Relaxed structures from a DFT study of these cases:
- MoO2Cl2 adsorbed on a full inhibitor layer of (dimethylamino)trimethylsilane (bound by SiMe3(NMe2) → SiC3H9* + C2H6N*; 0.7 per nm²) on dried amorphous SiO2, with strained, exposed Si and 1.4 free OH per nm²
- the reaction MoO2Cl2 → MoO2Cl2* (in which the surface's O-Si bond parts) at a full inhibitor layer of (dimethylamino)trimethylsilane (bound by SiMe3(NMe2) → SiC3H9* + C2H6N*; 0.7 per nm²) on dried amorphous SiO2, with strained, exposed Si and 1.4 free OH per nm²
- the reaction [C2H6N]* + MoO2Cl2 → Cl* + [C2H6N]MoO2Cl at a full inhibitor layer of (dimethylamino)trimethylsilane (bound by SiMe3(NMe2) → SiC3H9* + C2H6N*; 0.7 per nm²) on dried amorphous SiO2, with strained, exposed Si and 1.4 free OH per nm²

They can include metastable forms and reference structures, such as a clean host or a free molecule. Learned potentials proposed many of the starting structures, and made any amorphous part.

A slab (C5Cl2H23MoNO60Si30), relaxed in r2SCAN+rVV10 with the first 34 atoms held:
122
Lattice="12.0481 0 0 -0.1842 12.0409 0 0 0 27.5" pbc="T T F"
H 6.495 8.504 6
H 1.397 2.37 6.221
H 5.891 4.253 6.189
H 11.44 11.547 6.235
O 0.269 11.591 6.618
O 0.771 2.226 6.933
O 8.161 3.645 7.092
H 10.633 4.226 7.212
Si 6.606 3.958 7.436
Si 6.571 8.685 7.449
Si 0.771 0.764 7.654
O 7.192 10.182 7.743
H 2.94 4.14 7.884
Si 9.444 3.98 8.027
O 5.941 2.668 8.148
O 7.549 7.546 8.092
O 5.076 8.57 8.086
O 2.237 0.405 8.21
O 6.488 5.182 8.481
O 9.145 0.083 8.704
O 11.695 0.874 8.784
O 9.067 5.368 8.81
O 3.884 10.753 8.875
O 9.703 2.679 8.951
Si 7.654 6.183 8.968
Si 7.948 10.878 9
Si 3.326 0.06 9.347
Si 10.2 1.178 9.301
Si 4.285 9.267 9.312
O 8.806 9.659 9.647
O 2.968 8.441 9.835
O 6.863 11.426 10.101
O 5.329 9.28 10.562
O 2.308 11.819 10.685
Si 3.091 4.317 9.333
O 3.152 5.906 9.518
Si 5.373 2.486 9.63
O 4.47 1.154 9.663
O 4.437 3.73 10.016
O 1.873 3.627 10.137
O 6.687 2.551 10.549
O 7.321 6.412 10.535
Si 2.856 7.041 10.598
O 10.432 1.138 10.891
O 1.372 6.774 11.203
Si 9.092 9.457 11.252
O 11.784 3.371 11.439
Si 1.341 3.36 11.639
O 10.548 10.045 11.566
O 9.13 3.24 11.687
O 4.048 7.144 11.703
Si 7.109 11.566 11.727
Si 7.722 2.432 11.753
O 8.963 7.934 11.784
O 8.14 0.881 11.905
Si 10.547 2.437 11.855
Si 7.66 6.983 12.003
Si 4.995 8.452 11.976
Si 1.946 0.313 12.102
O 8.002 10.29 12.117
O 1.948 1.949 12.194
O 0.245 11.871 12.255
O 1.716 4.619 12.626
O 6.397 7.868 12.553
Si 1.104 6.139 12.677
Si 11.32 10.724 12.806
O 5.931 11.72 12.848
O 4.196 9.423 12.995
O 6.962 2.859 13.089
O 7.968 5.804 13.076
O 11.625 6.077 13.236
O 2.624 11.616 13.244
O 10.854 1.993 13.365
O 0.145 9.52 13.441
O 1.817 7.254 13.643
O 10.295 11.456 13.843
Si 3.379 10.4 14.013
Cl 4.696 4.658 14.086
Si 1.042 8.523 14.346
Si 10.298 0.927 14.461
Si 5.885 11.854 14.505
Si 7.476 2.413 14.56
O 8.77 1.454 14.691
Si 8.199 5.461 14.658
Si 11.292 6.273 14.844
O 2.275 9.495 14.849
O 4.448 11.203 14.945
O 6.262 1.385 15.019
O 9.691 6.018 15.029
O 7.906 3.911 15.14
O 7.037 10.955 15.168
H 7.012 7.251 15.288
O -0.099 7.747 15.262
O 7.076 6.314 15.508
O 4.626 7.602 15.497
H 0.011 11.257 15.645
O -0.037 5.147 15.752
N 11.111 0.965 15.935
Mo 4.387 5.981 15.872
H 8.945 8.662 15.861
H 0.871 5.335 16.027
H 9.896 10.135 15.991
H 1.153 0.634 16.105
O 2.735 5.84 16.19
C 0.196 0.117 16.257
H 10.186 2.768 16.517
C 9.114 9.549 16.477
H 11.933 2.75 16.726
Si 7.56 10.543 16.696
C 11.03 2.137 16.797
H 8.836 0.657 17.245
H 6.178 8.52 17.164
H -0.037 11.845 17.306
H 9.498 9.205 17.441
H 5.269 9.994 17.477
C 6.256 9.533 17.56
C 8.049 0.047 17.689
H 7.143 0.653 17.766
H 10.897 1.83 17.841
Cl 5.307 5.373 17.84
H 6.501 9.449 18.622
H 8.173 11.826 18.704

A slab (C5Cl2H23MoNO60Si30), relaxed in r2SCAN+rVV10 with the first 34 atoms held:
122
Lattice="12.0481 0 0 -0.1842 12.0409 0 0 0 27.5" pbc="T T F"
H 6.495 8.504 6
H 1.397 2.37 6.221
H 5.891 4.253 6.189
H 11.44 11.547 6.235
O 0.269 11.591 6.618
O 0.771 2.226 6.933
O 8.161 3.645 7.092
H 10.633 4.226 7.212
Si 6.606 3.958 7.436
Si 6.571 8.685 7.449
Si 0.771 0.764 7.654
O 7.192 10.182 7.743
H 2.94 4.14 7.884
Si 9.444 3.98 8.027
O 5.941 2.668 8.148
O 7.549 7.546 8.092
O 5.076 8.57 8.086
O 2.237 0.405 8.21
O 6.488 5.182 8.481
O 9.145 0.083 8.704
O 11.695 0.874 8.784
O 9.067 5.368 8.81
O 3.884 10.753 8.875
O 9.703 2.679 8.951
Si 7.654 6.183 8.968
Si 7.948 10.878 9
Si 3.326 0.06 9.347
Si 10.2 1.178 9.301
Si 4.285 9.267 9.312
O 8.806 9.659 9.647
O 2.968 8.441 9.835
O 6.863 11.426 10.101
O 5.329 9.28 10.562
O 2.308 11.819 10.685
Si 3.092 4.314 9.332
O 3.166 5.905 9.502
Si 5.376 2.483 9.631
O 4.472 1.151 9.662
O 4.433 3.722 10.02
O 1.867 3.638 10.14
O 6.696 2.55 10.541
O 7.339 6.398 10.547
Si 2.867 7.035 10.586
O 10.438 1.137 10.892
O 1.39 6.752 11.196
Si 9.079 9.457 11.258
O 11.787 3.362 11.47
Si 1.343 3.352 11.643
O 10.539 10.033 11.583
O 9.137 3.235 11.697
O 4.059 7.141 11.688
Si 7.099 11.576 11.72
Si 7.726 2.433 11.752
O 8.958 7.936 11.795
O 8.144 0.881 11.902
Si 10.548 2.423 11.875
Si 7.664 6.971 12.025
Si 5.003 8.446 11.971
Si 1.935 0.302 12.097
O 7.983 10.294 12.117
O 1.948 1.937 12.183
O 0.238 11.854 12.259
O 6.399 7.867 12.548
O 1.739 4.602 12.638
Si 1.133 6.128 12.674
Si 11.32 10.703 12.821
O 5.879 11.769 12.789
O 4.212 9.407 13.012
O 6.956 2.861 13.079
O 7.961 5.827 13.134
O 11.658 6.067 13.228
O 2.613 11.597 13.236
O 10.845 1.964 13.385
O 0.154 9.504 13.459
O 1.848 7.244 13.638
Cl 4.71 4.887 13.866
O 10.295 11.428 13.862
Si 3.38 10.395 14.006
Si 1.064 8.501 14.349
Si 5.856 11.894 14.448
Si 10.275 0.897 14.477
Si 7.477 2.417 14.549
O 8.742 1.42 14.674
Si 8.229 5.458 14.715
Si 11.341 6.23 14.842
H 8.791 8.663 14.847
O 2.299 9.476 14.854
O 4.444 11.219 14.927
O 6.227 1.412 14.993
O 9.758 5.951 15.028
O 7.048 10.998 15.025
O 7.937 3.885 15.128
O -0.052 7.706 15.277
Cl 2.658 2.179 15.416
Mo 3.819 4.069 15.74
O 0.029 5.092 15.721
O 7.202 6.252 15.682
H 7.256 7.209 15.715
C 8.939 9.094 15.843
H 9.827 9.723 15.775
H 11.819 11.103 15.817
N 11.056 0.931 15.966
H 5.597 8.512 15.989
H 0.919 5.273 16.052
H 10.301 2.853 16.387
O 2.778 5.223 16.409
Si 7.472 10.118 16.357
H 9.163 8.287 16.543
C 11.739 11.944 16.505
H 0.884 0.29 16.69
C 10.939 2.092 16.835
C 6.013 9.058 16.842
O 5.032 3.798 16.86
H 11.918 2.55 17.01
H 5.207 9.684 17.231
H 8.754 11.939 17.389
H 11.35 11.564 17.459
H 6.269 8.328 17.614
C 7.934 11.295 17.719
H 10.511 1.811 17.806
H 7.093 11.937 17.992
H 8.257 10.766 18.619

A slab (C5Cl2H23MoNO60Si30), relaxed in r2SCAN+rVV10 with the first 34 atoms held:
122
Lattice="12.0481 0 0 -0.1842 12.0409 0 0 0 27.5" pbc="T T F"
H 6.495 8.504 6
H 1.397 2.37 6.221
H 5.891 4.253 6.189
H 11.44 11.547 6.235
O 0.269 11.591 6.618
O 0.771 2.226 6.933
O 8.161 3.645 7.092
H 10.633 4.226 7.212
Si 6.606 3.958 7.436
Si 6.571 8.685 7.449
Si 0.771 0.764 7.654
O 7.192 10.182 7.743
H 2.94 4.14 7.884
Si 9.444 3.98 8.027
O 5.941 2.668 8.148
O 7.549 7.546 8.092
O 5.076 8.57 8.086
O 2.237 0.405 8.21
O 6.488 5.182 8.481
O 9.145 0.083 8.704
O 11.695 0.874 8.784
O 9.067 5.368 8.81
O 3.884 10.753 8.875
O 9.703 2.679 8.951
Si 7.654 6.183 8.968
Si 7.948 10.878 9
Si 3.326 0.06 9.347
Si 10.2 1.178 9.301
Si 4.285 9.267 9.312
O 8.806 9.659 9.647
O 2.968 8.441 9.835
O 6.863 11.426 10.101
O 5.329 9.28 10.562
O 2.308 11.819 10.685
Si 3.093 4.316 9.333
O 3.155 5.906 9.516
Si 5.374 2.484 9.63
O 4.471 1.153 9.663
O 4.439 3.729 10.018
O 1.874 3.627 10.134
O 6.692 2.547 10.545
O 7.331 6.406 10.54
Si 2.857 7.041 10.597
O 10.44 1.141 10.89
O 1.372 6.773 11.201
Si 9.086 9.457 11.255
O 11.787 3.379 11.445
Si 1.345 3.363 11.639
O 10.54 10.05 11.569
Si 7.729 2.429 11.748
O 9.133 3.242 11.679
O 4.045 7.144 11.705
Si 7.107 11.57 11.725
O 8.962 7.936 11.793
O 8.15 0.878 11.898
Si 10.55 2.441 11.853
Si 7.658 6.981 12.012
Si 4.994 8.452 11.976
Si 1.944 0.313 12.101
O 7.992 10.289 12.118
O 1.946 1.949 12.191
O 0.243 11.869 12.259
O 6.395 7.87 12.547
O 1.73 4.62 12.624
Si 1.113 6.138 12.675
Si 11.319 10.72 12.809
O 5.92 11.743 12.833
O 4.195 9.431 12.988
O 6.972 2.848 13.086
O 7.964 5.812 13.099
O 11.637 6.072 13.24
O 2.625 11.62 13.245
O 10.849 1.992 13.362
O 0.147 9.515 13.437
O 1.825 7.257 13.638
O 10.295 11.445 13.854
Si 3.381 10.404 14.01
Cl 4.758 4.639 14.139
Si 1.05 8.523 14.341
Si 10.309 0.922 14.459
Si 5.877 11.872 14.491
Si 7.489 2.406 14.557
O 8.778 1.441 14.699
Si 8.216 5.453 14.674
Si 11.311 6.27 14.848
O 2.279 9.498 14.846
O 4.451 11.208 14.941
O 6.261 1.396 15.02
O 9.713 6.002 15.038
O 7.925 3.898 15.131
O 7.045 10.982 15.131
H 8.633 8.691 15.175
O -0.088 7.75 15.262
O 4.645 7.634 15.419
O 7.114 6.281 15.574
H 7.271 7.228 15.667
H -0.149 11.139 15.748
O -0.007 5.154 15.759
N 11.16 0.977 15.909
Mo 4.429 6.031 15.868
H 0.905 5.346 16.019
H 9.85 9.611 16.012
C 8.872 9.143 16.144
O 2.772 5.878 16.16
H 1.106 0.392 16.315
C 0.081 -0.001 16.359
H 10.408 2.895 16.351
Si 7.573 10.407 16.593
C 11.125 2.171 16.738
H 0.054 2.664 16.764
H 8.991 8.35 16.887
H 5.645 8.869 16.983
H 9.336 0.193 17.155
H 11.743 11.75 17.398
C 6.151 9.662 17.533
C 8.273 11.787 17.622
H 7.713 0.532 17.775
H 10.836 1.919 17.767
H 5.401 10.426 17.754
Cl 5.287 5.566 17.907
H 6.499 9.253 18.485
H 8.561 11.411 18.608

A slab (C5H23NO58Si30), relaxed in r2SCAN+rVV10 with the first 34 atoms held:
117
Lattice="12.0481 0 0 -0.1842 12.0409 0 0 0 27.5" pbc="T T F"
H 6.495 8.504 6
H 1.397 2.37 6.221
H 5.891 4.253 6.189
H 11.44 11.547 6.235
O 0.269 11.591 6.618
O 0.771 2.226 6.933
O 8.161 3.645 7.092
H 10.633 4.226 7.212
Si 6.606 3.958 7.436
Si 6.571 8.685 7.449
Si 0.771 0.764 7.654
O 7.192 10.182 7.743
H 2.94 4.14 7.884
Si 9.444 3.98 8.027
O 5.941 2.668 8.148
O 7.549 7.546 8.092
O 5.076 8.57 8.086
O 2.237 0.405 8.21
O 6.488 5.182 8.481
O 9.145 0.083 8.704
O 11.695 0.874 8.784
O 9.067 5.368 8.81
O 3.884 10.753 8.875
O 9.703 2.679 8.951
Si 7.654 6.183 8.968
Si 7.948 10.878 9
Si 3.326 0.06 9.347
Si 10.2 1.178 9.301
Si 4.285 9.267 9.312
O 8.806 9.659 9.647
O 2.968 8.441 9.835
O 6.863 11.426 10.101
O 5.329 9.28 10.562
O 2.308 11.819 10.685
Si 3.087 4.309 9.332
O 3.152 5.9 9.504
Si 5.374 2.485 9.63
O 4.473 1.151 9.663
O 4.432 3.724 10.016
O 1.866 3.618 10.134
O 6.694 2.557 10.54
O 7.342 6.4 10.546
Si 2.866 7.035 10.586
O 10.432 1.14 10.893
O 1.385 6.766 11.196
Si 9.08 9.458 11.257
O 11.788 3.364 11.473
Si 1.348 3.349 11.643
O 10.54 10.035 11.577
O 9.131 3.238 11.706
O 4.059 7.133 11.689
Si 7.097 11.577 11.721
Si 7.715 2.441 11.758
O 8.958 7.939 11.8
O 8.132 0.888 11.909
Si 10.544 2.428 11.873
Si 7.664 6.973 12.025
Si 5.002 8.441 11.97
Si 1.938 0.301 12.1
O 7.989 10.299 12.118
O 1.946 1.935 12.196
O 0.241 11.851 12.259
O 6.4 7.87 12.548
O 1.756 4.607 12.619
Si 1.139 6.124 12.666
Si 11.316 10.706 12.817
O 5.879 11.755 12.793
O 4.206 9.398 13.01
O 6.934 2.871 13.082
O 7.965 5.828 13.134
O 11.662 6.054 13.222
O 2.614 11.594 13.239
O 10.843 1.965 13.381
O 0.142 9.5 13.46
O 1.842 7.239 13.641
O 10.294 11.434 13.858
Si 3.379 10.39 14.005
Si 1.057 8.5 14.342
Si 10.263 0.902 14.471
Si 7.459 2.412 14.547
Si 5.858 11.881 14.452
O 8.734 1.424 14.669
Si 8.225 5.448 14.712
Si 11.338 6.223 14.83
H 8.778 8.653 14.852
O 2.291 9.472 14.851
O 4.445 11.203 14.93
O 6.233 1.391 15.001
O 9.762 5.926 15.032
O 7.051 10.985 15.029
O 7.925 3.878 15.133
O -0.054 7.695 15.273
O 0.039 5.086 15.718
O 7.201 6.244 15.678
H 7.229 7.203 15.677
H 9.837 9.72 15.746
H -0.06 11.233 15.702
C 8.948 9.093 15.84
N 11.03 0.935 15.97
H 0.937 5.269 15.999
H 5.63 8.5 16.071
C 0.061 0.053 16.367
H 1.033 0.565 16.356
Si 7.496 10.128 16.369
H 10.077 2.732 16.518
H 9.184 8.289 16.541
C 10.872 2.072 16.864
H 11.79 2.665 16.919
C 6.043 9.084 16.899
H 5.23 9.719 17.261
H 11.755 11.72 17.384
H 8.828 11.927 17.384
H 6.305 8.389 17.701
C 7.983 11.316 17.712
H 10.618 1.732 17.876
H 7.159 11.986 17.971
H 8.279 10.786 18.621

A slab (C5H23NO58Si30), relaxed in r2SCAN+rVV10 with the first 34 atoms held:
117
Lattice="12.0481 0 0 -0.1842 12.0409 0 0 0 27.5" pbc="T T F"
H 6.495 8.504 6
H 1.397 2.37 6.221
H 5.891 4.253 6.189
H 11.44 11.547 6.235
O 0.269 11.591 6.618
O 0.771 2.226 6.933
O 8.161 3.645 7.092
H 10.633 4.226 7.212
Si 6.606 3.958 7.436
Si 6.571 8.685 7.449
Si 0.771 0.764 7.654
O 7.192 10.182 7.743
H 2.94 4.14 7.884
Si 9.444 3.98 8.027
O 5.941 2.668 8.148
O 7.549 7.546 8.092
O 5.076 8.57 8.086
O 2.237 0.405 8.21
O 6.488 5.182 8.481
O 9.145 0.083 8.704
O 11.695 0.874 8.784
O 9.067 5.368 8.81
O 3.884 10.753 8.875
O 9.703 2.679 8.951
Si 7.654 6.183 8.968
Si 7.948 10.878 9
Si 3.326 0.06 9.347
Si 10.2 1.178 9.301
Si 4.285 9.267 9.312
O 8.806 9.659 9.647
O 2.968 8.441 9.835
O 6.863 11.426 10.101
O 5.329 9.28 10.562
O 2.308 11.819 10.685
Si 3.093 4.311 9.33
O 3.168 5.902 9.495
Si 5.374 2.483 9.63
O 4.472 1.151 9.662
O 4.435 3.723 10.018
O 1.871 3.622 10.131
O 6.697 2.549 10.537
O 7.339 6.4 10.545
Si 2.87 7.031 10.581
O 10.431 1.141 10.894
O 1.389 6.749 11.181
Si 9.079 9.458 11.258
O 11.79 3.364 11.464
Si 1.351 3.352 11.638
O 10.538 10.035 11.585
O 9.129 3.24 11.701
O 4.06 7.132 11.686
Si 7.096 11.577 11.72
Si 7.714 2.44 11.757
O 8.956 7.938 11.798
O 8.132 0.888 11.917
Si 10.545 2.435 11.866
Si 7.66 6.974 12.023
Si 4.998 8.442 11.97
Si 1.937 0.302 12.1
O 7.988 10.3 12.117
O 1.943 1.935 12.194
O 0.238 11.854 12.26
O 6.399 7.873 12.548
O 1.752 4.605 12.62
Si 1.14 6.125 12.661
Si 11.314 10.711 12.822
O 5.874 11.755 12.789
O 4.201 9.399 13.008
O 6.933 2.878 13.078
O 7.956 5.827 13.131
O 11.655 6.057 13.199
O 2.611 11.594 13.24
O 10.84 1.989 13.385
O 0.13 9.514 13.486
O 1.835 7.261 13.612
O 10.29 11.451 13.857
Si 3.373 10.386 14.006
Si 1.052 8.496 14.348
Si 5.853 11.88 14.447
Si 10.258 0.916 14.465
Si 7.449 2.418 14.544
O 8.732 1.438 14.676
Si 8.218 5.452 14.709
Si 11.344 6.217 14.811
H 8.776 8.633 14.817
O 2.287 9.472 14.855
O 4.444 11.2 14.928
O 6.227 1.393 14.992
O 9.764 5.909 15.02
O 7.051 10.988 15.023
O 7.917 3.882 15.135
O -0.065 7.683 15.263
H 11.916 4.23 15.645
O 0.154 5.146 15.678
O 7.208 6.255 15.68
H 7.23 7.214 15.673
H 9.832 9.707 15.707
H -0.055 11.264 15.688
C 8.947 9.075 15.804
N 11.037 0.965 15.962
H 5.598 8.504 16.031
Si 7.494 10.103 16.344
C 0.042 0.058 16.381
H 1.014 0.564 16.432
H 10.093 2.768 16.509
H 9.19 8.276 16.507
C 10.849 2.073 16.88
C 6.036 9.061 16.865
H 11.788 2.621 17.041
H 5.243 9.702 17.258
H 11.688 11.689 17.374
H 8.819 11.902 17.36
H 6.301 8.343 17.645
C 7.999 11.266 17.705
H 10.517 1.719 17.864
H 7.172 11.913 18.008
H 8.339 10.722 18.589

A slab (C5Cl2H23MoNO60Si30), relaxed in r2SCAN+rVV10 with the first 34 atoms held:
122
Lattice="12.0481 0 0 -0.1842 12.0409 0 0 0 27.5" pbc="T T F"
H 6.495 8.504 6
H 1.397 2.37 6.221
H 5.891 4.253 6.189
H 11.44 11.547 6.235
O 0.269 11.591 6.618
O 0.771 2.226 6.933
O 8.161 3.645 7.092
H 10.633 4.226 7.212
Si 6.606 3.958 7.436
Si 6.571 8.685 7.449
Si 0.771 0.764 7.654
O 7.192 10.182 7.743
H 2.94 4.14 7.884
Si 9.444 3.98 8.027
O 5.941 2.668 8.148
O 7.549 7.546 8.092
O 5.076 8.57 8.086
O 2.237 0.405 8.21
O 6.488 5.182 8.481
O 9.145 0.083 8.704
O 11.695 0.874 8.784
O 9.067 5.368 8.81
O 3.884 10.753 8.875
O 9.703 2.679 8.951
Si 7.654 6.183 8.968
Si 7.948 10.878 9
Si 3.326 0.06 9.347
Si 10.2 1.178 9.301
Si 4.285 9.267 9.312
O 8.806 9.659 9.647
O 2.968 8.441 9.835
O 6.863 11.426 10.101
O 5.329 9.28 10.562
O 2.308 11.819 10.685
Si 3.039 4.308 9.348
Si 5.357 2.499 9.625
O 2.989 5.887 9.614
O 4.46 1.163 9.661
O 4.412 3.744 10.002
O 1.83 3.561 10.123
O 6.69 2.546 10.516
O 7.306 6.408 10.534
Si 2.816 7.077 10.663
O 10.471 1.152 10.893
Si 9.105 9.423 11.261
O 1.37 6.966 11.394
O 11.747 3.428 11.522
Si 1.315 3.397 11.649
O 10.566 9.98 11.648
Si 7.695 2.407 11.743
O 9.099 3.227 11.711
O 4.053 7.147 11.72
Si 7.128 11.551 11.714
O 8.943 7.897 11.797
O 8.16 0.867 11.881
Si 10.525 2.443 11.871
Si 7.619 6.96 12.019
Si 5.007 8.454 11.957
Si 1.969 0.322 12.115
O 8.019 10.277 12.108
O 1.843 1.951 12.201
O 0.355 11.695 12.423
O 1.765 4.692 12.563
O 6.4 7.906 12.551
Si 1.073 6.181 12.79
O 5.937 11.709 12.809
O 4.22 9.462 12.925
Si 11.289 10.652 12.933
O 6.857 2.792 13.039
O 7.769 5.776 13.112
O 11.576 5.906 13.209
O 2.838 11.802 13.198
O 10.832 1.953 13.379
O -0.058 9.417 13.736
O 1.59 7.235 13.94
Si 3.486 10.505 13.915
O 10.225 11.478 13.857
Si 10.166 0.934 14.486
Si 7.273 2.371 14.547
H 11.862 3.093 14.479
Si 5.944 11.793 14.467
O 8.667 1.542 14.648
O 9.619 4.802 14.599
Si 8.053 5.203 14.629
Si 11.167 5.188 14.625
Si 1.114 8.669 14.575
H 9.056 8.681 14.725
O 2.364 9.673 14.706
O 0.058 3.915 14.93
O 6.152 1.295 15.012
O 7.199 10.98 15.031
O 4.566 11.103 14.953
O 7.34 3.844 15.213
H 7.63 7.233 15.487
H 0.178 11.637 15.495
O 7.628 6.304 15.721
O 11.433 6.23 15.839
H 5.784 8.391 15.832
C 9.135 9.055 15.752
H 10.012 9.704 15.789
N 10.918 1.007 15.989
O 0.605 8.444 16.098
C 0.106 0.298 16.289
Si 7.627 10.012 16.308
H 0.943 0.997 16.407
H 9.297 8.207 16.425
C 6.183 8.907 16.71
H 9.636 2.478 16.787
C 10.568 1.968 17.028
H 11.352 2.723 17.144
H 5.37 9.51 17.118
H -0.176 11.765 17.217
Mo 11.847 7.271 17.327
H 6.448 8.149 17.45
H 8.929 11.71 17.507
C 8.076 11.077 17.758
H 10.441 1.456 17.988
O 1.067 6.507 18.067
H 7.246 11.722 18.058
Cl 10.014 6.298 18.351
Cl 11.461 9.122 18.648
H 8.355 10.464 18.618

A slab (C5Cl2H23MoNO60Si30), relaxed in r2SCAN+rVV10 with the first 34 atoms held:
122
Lattice="12.0481 0 0 -0.1842 12.0409 0 0 0 27.5" pbc="T T F"
H 6.495 8.504 6
H 1.397 2.37 6.221
H 5.891 4.253 6.189
H 11.44 11.547 6.235
O 0.269 11.591 6.618
O 0.771 2.226 6.933
O 8.161 3.645 7.092
H 10.633 4.226 7.212
Si 6.606 3.958 7.436
Si 6.571 8.685 7.449
Si 0.771 0.764 7.654
O 7.192 10.182 7.743
H 2.94 4.14 7.884
Si 9.444 3.98 8.027
O 5.941 2.668 8.148
O 7.549 7.546 8.092
O 5.076 8.57 8.086
O 2.237 0.405 8.21
O 6.488 5.182 8.481
O 9.145 0.083 8.704
O 11.695 0.874 8.784
O 9.067 5.368 8.81
O 3.884 10.753 8.875
O 9.703 2.679 8.951
Si 7.654 6.183 8.968
Si 7.948 10.878 9
Si 3.326 0.06 9.347
Si 10.2 1.178 9.301
Si 4.285 9.267 9.312
O 8.806 9.659 9.647
O 2.968 8.441 9.835
O 6.863 11.426 10.101
O 5.329 9.28 10.562
O 2.308 11.819 10.685
Si 3.043 4.306 9.346
Si 5.358 2.497 9.624
O 2.996 5.885 9.61
O 4.459 1.162 9.661
O 4.415 3.743 10.003
O 1.834 3.557 10.117
O 6.69 2.538 10.517
O 7.306 6.409 10.534
Si 2.82 7.074 10.658
O 10.468 1.15 10.894
Si 9.1 9.423 11.263
O 1.371 6.96 11.381
O 11.746 3.423 11.507
Si 1.312 3.39 11.64
Si 7.696 2.406 11.743
O 9.098 3.226 11.702
O 4.052 7.146 11.719
O 10.559 9.982 11.659
Si 7.124 11.55 11.714
O 8.94 7.897 11.8
O 8.157 0.865 11.889
Si 10.524 2.444 11.871
Si 7.614 6.963 12.02
Si 5.005 8.454 11.956
Si 1.964 0.317 12.114
O 8.013 10.276 12.109
O 1.837 1.947 12.198
O 0.353 11.687 12.427
O 6.397 7.909 12.549
O 1.761 4.684 12.557
Si 1.065 6.171 12.77
O 5.93 11.708 12.805
O 4.214 9.462 12.922
Si 11.281 10.655 12.944
O 6.86 2.799 13.038
O 7.759 5.781 13.117
O 11.561 5.891 13.157
O 2.831 11.799 13.2
O 10.834 1.966 13.382
O -0.078 9.417 13.757
O 1.564 7.222 13.931
Si 3.478 10.501 13.914
O 10.224 11.489 13.869
Si 10.168 0.952 14.489
Si 7.267 2.376 14.548
O 9.621 4.691 14.498
Si 5.934 11.793 14.462
H 11.961 3.15 14.614
Si 8.08 5.179 14.612
Si 11.132 5.204 14.579
Si 1.105 8.659 14.572
O 8.665 1.554 14.656
O 2.356 9.661 14.698
O 6.148 1.295 15.007
O 0.095 4.018 14.996
H 9.178 8.748 14.956
O 7.184 10.971 15.03
O 4.555 11.104 14.952
O 7.319 3.854 15.214
H 8.002 7.21 15.571
H 0.116 11.578 15.562
O 7.785 6.291 15.737
O 11.233 6.34 15.736
H 5.899 8.313 15.823
N 10.918 1.028 15.995
C 9.165 9.18 15.963
H 10.01 9.871 16.014
O 0.616 8.412 16.101
C 0.05 0.252 16.346
Si 7.572 10.072 16.368
H 0.919 0.902 16.502
H 9.684 2.567 16.74
H 9.326 8.388 16.701
C 6.183 8.884 16.711
C 10.572 2.003 17.022
H 5.297 9.429 17.044
H 11.39 2.713 17.181
Mo 11.87 7.181 17.278
H 11.745 11.727 17.27
H 6.453 8.166 17.489
H 8.647 11.934 17.55
O 1.088 6.26 17.816
C 7.858 11.22 17.797
H 10.372 1.498 17.974
H 6.956 11.783 18.047
Cl 10.08 6.216 18.382
H 8.169 10.671 18.689
Cl 11.713 8.924 18.778
